Relaxed structures from a DFT study of C on Si's site next to interstitial F in Si (Fd-3m)

They can include metastable forms, forms that only their symmetry keeps from distorting, and reference structures, such as a clean host or a free molecule. Many lattices were held, and may come from another functional. Learned potentials proposed many of the starting structures, and made any amorphous part.

A supercell with the defect (1 C, 1 F and 63 Si atoms, charge -1), relaxed in r2SCAN:
65
Lattice="10.8884 0 0 0 0 10.8885 0 -10.8885 0" pbc="T T T"
Si 5.965 -10.412 0.49
Si 3.583 -1.849 0.487
Si 0.689 -10.172 0.7
Si 3.405 -7.463 0.688
Si 8.816 -7.517 0.684
Si 0.703 -4.751 0.672
Si 6.139 -4.76 0.687
Si 8.861 -2.036 0.675
Si 4.757 -8.918 1.966
Si 2.049 -6.11 2.047
Si 7.486 -6.132 2.044
Si 10.222 -3.399 2.037
Si 4.783 -3.337 1.976
Si 2.106 -0.675 2.019
Si 7.44 -0.686 1.98
Si 10.198 -8.843 2.052
Si 3.409 -10.208 3.416
Si 8.803 -10.204 3.376
Si 0.685 -7.481 3.404
Si 6.114 -7.521 3.374
Si 8.852 -4.765 3.404
Si 3.421 -4.737 3.374
Si 0.703 -2.033 3.389
Si 6.141 -2.05 3.397
Si 2.05 -3.408 4.747
Si 7.472 -8.853 4.768
Si 2.05 -8.839 4.765
Si 4.754 -6.136 4.776
Si 10.213 -6.125 4.764
Si 7.485 -3.405 4.773
Si 4.789 -0.68 4.761
Si 10.184 -0.678 4.753
Si 0.688 -10.207 6.115
Si 8.841 -7.484 6.125
Si 0.685 -4.765 6.119
Si 3.407 -2.049 6.1
Si 6.119 -10.203 6.154
Si 3.417 -7.544 6.181
Si 6.111 -4.735 6.163
Si 8.816 -2.045 6.156
Si 10.215 -8.846 7.484
Si 2.05 -6.129 7.476
Si 7.472 -6.127 7.494
Si 10.199 -3.413 7.481
Si 2.084 -0.682 7.453
Si 7.438 -0.682 7.546
Si 4.734 -8.962 7.599
Si 4.755 -3.327 7.559
Si 0.688 -7.476 8.845
Si 6.12 -7.517 8.842
Si 3.409 -4.781 8.846
Si 8.804 -4.735 8.846
Si 0.693 -2.064 8.809
Si 8.853 -10.213 8.85
Si 3.479 -10.478 9.116
Si 5.964 -1.851 9.052
Si 7.439 -8.908 10.21
Si 2.082 -8.816 10.208
Si 4.788 -6.126 10.206
Si 10.185 -6.114 10.206
Si 2.108 -3.384 10.202
Si 7.439 -3.34 10.215
C 4.863 -0.691 10.219
Si 10.235 -0.677 10.2
F 2.389 -0.625 10.151

A supercell with the defect (1 C, 1 F and 63 Si atoms, charge -1), relaxed in HSE06:
65
Lattice="10.8884 0 0 0 0 10.8885 0 -10.8885 0" pbc="T T T"
Si 5.959 -10.414 0.488
Si 3.584 -1.845 0.482
Si 0.693 -10.174 0.698
Si 3.406 -7.462 0.689
Si 8.816 -7.519 0.685
Si 6.139 -4.76 0.688
Si 0.704 -4.749 0.672
Si 8.86 -2.036 0.675
Si 4.756 -8.919 1.966
Si 2.048 -6.11 2.047
Si 7.487 -6.132 2.044
Si 10.222 -3.398 2.037
Si 4.783 -3.334 1.972
Si 2.109 -0.675 2.018
Si 7.438 -0.686 1.978
Si 10.201 -8.844 2.05
Si 3.409 -10.208 3.418
Si 8.803 -10.205 3.375
Si 0.684 -7.482 3.404
Si 6.114 -7.522 3.374
Si 8.852 -4.765 3.405
Si 3.421 -4.735 3.373
Si 6.141 -2.05 3.397
Si 0.704 -2.032 3.388
Si 2.05 -3.409 4.747
Si 7.473 -8.853 4.767
Si 2.05 -8.839 4.766
Si 4.754 -6.136 4.775
Si 10.214 -6.126 4.764
Si 7.486 -3.405 4.773
Si 4.79 -0.68 4.762
Si 10.185 -0.679 4.753
Si 0.689 -10.207 6.116
Si 8.842 -7.485 6.126
Si 0.685 -4.766 6.119
Si 3.407 -2.05 6.099
Si 6.12 -10.203 6.154
Si 3.419 -7.545 6.182
Si 6.111 -4.735 6.163
Si 8.815 -2.045 6.158
Si 10.216 -8.846 7.484
Si 2.051 -6.129 7.475
Si 7.473 -6.127 7.494
Si 10.201 -3.412 7.482
Si 2.087 -0.682 7.455
Si 7.436 -0.681 7.547
Si 4.734 -8.964 7.601
Si 4.754 -3.327 7.559
Si 0.689 -7.477 8.846
Si 6.12 -7.517 8.841
Si 3.409 -4.782 8.846
Si 8.804 -4.734 8.847
Si 0.695 -2.062 8.811
Si 8.852 -10.213 8.851
Si 3.479 -10.483 9.12
Si 5.959 -1.849 9.054
F 2.376 -0.622 10.145
Si 7.438 -8.909 10.21
Si 2.087 -8.818 10.208
Si 4.79 -6.126 10.206
Si 10.185 -6.114 10.207
Si 2.11 -3.382 10.201
Si 7.437 -3.338 10.216
C 4.855 -0.692 10.219
Si 10.235 -0.677 10.201

A supercell with the defect (1 C, 1 F and 63 Si atoms, charge -1), relaxed in PBEsol:
65
Lattice="10.8884 0 0 0 0 10.8885 0 -10.8885 0" pbc="T T T"
Si 5.955 -10.415 0.486
Si 3.589 -1.842 0.479
Si 0.698 -10.176 0.698
Si 3.406 -7.461 0.688
Si 8.817 -7.522 0.686
Si 6.143 -4.762 0.688
Si 0.702 -4.75 0.669
Si 8.861 -2.033 0.673
Si 4.756 -8.921 1.964
Si 2.048 -6.108 2.046
Si 7.488 -6.134 2.045
Si 10.221 -3.397 2.036
Si 4.786 -3.332 1.968
Si 2.112 -0.679 2.019
Si 7.436 -0.683 1.975
Si 10.204 -8.846 2.051
Si 3.41 -10.208 3.42
Si 8.801 -10.203 3.373
Si 0.686 -7.481 3.403
Si 6.112 -7.522 3.373
Si 8.853 -4.764 3.404
Si 3.424 -4.733 3.37
Si 0.702 -2.031 3.389
Si 6.144 -2.05 3.396
Si 2.049 -3.409 4.746
Si 7.472 -8.852 4.768
Si 2.05 -8.838 4.766
Si 4.752 -6.136 4.776
Si 10.214 -6.126 4.763
Si 7.486 -3.406 4.774
Si 4.792 -0.681 4.761
Si 10.18 -0.678 4.753
Si 0.688 -10.207 6.115
Si 8.842 -7.484 6.125
Si 0.687 -4.765 6.118
Si 3.407 -2.049 6.098
Si 6.121 -10.203 6.155
Si 3.419 -7.547 6.184
Si 6.108 -4.732 6.164
Si 8.815 -2.046 6.161
Si 10.215 -8.846 7.485
Si 2.051 -6.13 7.474
Si 7.471 -6.126 7.493
Si 10.204 -3.413 7.483
Si 2.091 -0.677 7.457
Si 4.732 -8.967 7.604
Si 4.753 -3.324 7.562
Si 7.434 -0.687 7.55
Si 0.687 -7.476 8.845
Si 6.123 -7.519 8.84
Si 3.41 -4.785 8.846
Si 8.8 -4.731 8.845
Si 0.7 -2.062 8.811
Si 8.852 -10.215 8.851
Si 3.491 -10.478 9.117
Si 5.952 -1.846 9.057
Si 7.437 -8.911 10.214
Si 2.089 -8.819 10.204
Si 4.793 -6.128 10.206
Si 10.18 -6.114 10.206
Si 2.113 -3.383 10.203
Si 7.434 -3.335 10.214
C 4.851 -0.688 10.217
Si 10.238 -0.677 10.2
F 2.361 -0.634 10.161

A supercell with the defect (1 C, 1 F and 63 Si atoms, charge -1), relaxed in RPBE:
65
Lattice="10.8884 0 0 0 0 10.8885 0 -10.8885 0" pbc="T T T"
Si 5.962 -10.411 0.49
Si 3.584 -1.85 0.486
Si 0.692 -10.174 0.701
Si 3.407 -7.462 0.689
Si 8.817 -7.519 0.685
Si 0.702 -4.752 0.671
Si 6.141 -4.761 0.687
Si 8.86 -2.035 0.674
Si 4.758 -8.919 1.966
Si 2.048 -6.11 2.048
Si 7.487 -6.133 2.044
Si 10.221 -3.398 2.036
Si 4.785 -3.335 1.972
Si 2.108 -0.679 2.025
Si 7.439 -0.683 1.978
Si 10.201 -8.843 2.053
Si 3.41 -10.208 3.419
Si 8.803 -10.204 3.375
Si 0.686 -7.481 3.404
Si 6.113 -7.521 3.374
Si 8.852 -4.764 3.404
Si 3.424 -4.734 3.372
Si 0.701 -2.032 3.391
Si 6.143 -2.05 3.396
Si 2.05 -3.409 4.747
Si 7.472 -8.852 4.768
Si 2.05 -8.839 4.767
Si 4.753 -6.136 4.775
Si 10.213 -6.126 4.764
Si 7.485 -3.406 4.773
Si 4.791 -0.681 4.761
Si 10.182 -0.679 4.754
Si 0.688 -10.207 6.116
Si 8.842 -7.484 6.126
Si 0.686 -4.765 6.118
Si 3.408 -2.049 6.098
Si 6.121 -10.203 6.153
Si 3.419 -7.544 6.18
Si 6.109 -4.734 6.163
Si 8.815 -2.045 6.158
Si 10.215 -8.846 7.485
Si 2.05 -6.13 7.475
Si 7.472 -6.126 7.493
Si 10.201 -3.413 7.481
Si 2.088 -0.679 7.456
Si 7.437 -0.685 7.547
Si 4.736 -8.959 7.597
Si 4.755 -3.327 7.559
Si 0.688 -7.476 8.846
Si 6.123 -7.517 8.841
Si 3.41 -4.784 8.845
Si 8.803 -4.733 8.846
Si 0.695 -2.065 8.811
Si 8.852 -10.213 8.851
Si 5.961 -1.851 9.05
Si 3.494 -10.463 9.102
Si 7.439 -8.909 10.214
Si 2.087 -8.818 10.206
Si 4.791 -6.128 10.206
Si 10.182 -6.115 10.206
Si 2.109 -3.389 10.204
Si 7.437 -3.338 10.213
C 4.856 -0.687 10.215
Si 10.233 -0.678 10.201
F 2.354 -0.636 10.164
